Relaxed point defects in Dy2Si9B36C (Cm)

Each is one defect in a periodic cell, named by the atoms that it adds and removes. Nearby atoms may have rearranged, and its site needn't be the most stable one. Unless it was free, the lattice is the bulk crystal's, which may come from another functional.

One interstitial H atom (B36CDy2HSi9, net moment 0.5 μB), relaxed in r2SCAN with the lattice free:
49
Lattice="-2.1232 0 7.7041 -4.1082 -5.0929 -7.7107 4.1082 -5.0929 7.7107" pbc="T T T"
H -3.992 -5.094 -4.141
Si -2.102 -7.075 -1.894
Si -2.102 -3.113 -1.894
Si -5.711 -5.094 -1.242
Si -2.119 -5.094 -0.575
Si -4.178 -5.094 0.577
Si -0.511 -5.094 1.187
Si -4.108 -7.089 1.875
Si -4.108 -3.099 1.875
B -1.309 -8.337 2.31
B -1.309 -1.851 2.31
B -0.842 -6.606 2.509
B -0.842 -3.582 2.509
B 0.366 -7.861 2.887
B 0.366 -2.327 2.887
B -2.459 -7.129 3.031
B -2.459 -3.059 3.031
B -0.564 -9.101 3.705
B -0.564 -1.087 3.705
B -2.272 -8.702 3.802
B -2.272 -1.486 3.802
B 0.177 -6.376 3.981
B -1.587 -5.944 4.02
B -1.587 -4.245 4.02
B 0.177 -3.812 3.981
C 1.092 -5.094 4.353
B 0.374 -8.005 4.681
B 0.374 -2.183 4.681
B -2.447 -7.272 4.825
B -2.447 -2.916 4.825
B -1.239 -8.571 5.225
B -1.239 -1.617 5.225
B -0.824 -6.847 5.392
B -0.824 -3.341 5.392
B 1.258 -5.094 5.966
B -0.111 -6.005 6.716
B -0.111 -4.183 6.716
B 1.603 -6.548 7.005
B 1.603 -3.64 7.005
B 2.668 -5.094 7.196
Dy -2.114 -7.629 7.69
Dy -2.114 -2.559 7.69
B -0.693 -5.094 8.125
B 0.387 -6.562 8.325
B 0.387 -3.626 8.325
B 2.082 -6.012 8.661
B 2.082 -4.176 8.661
B 0.645 -5.094 9.272
Si 0.596 -5.094 11.216
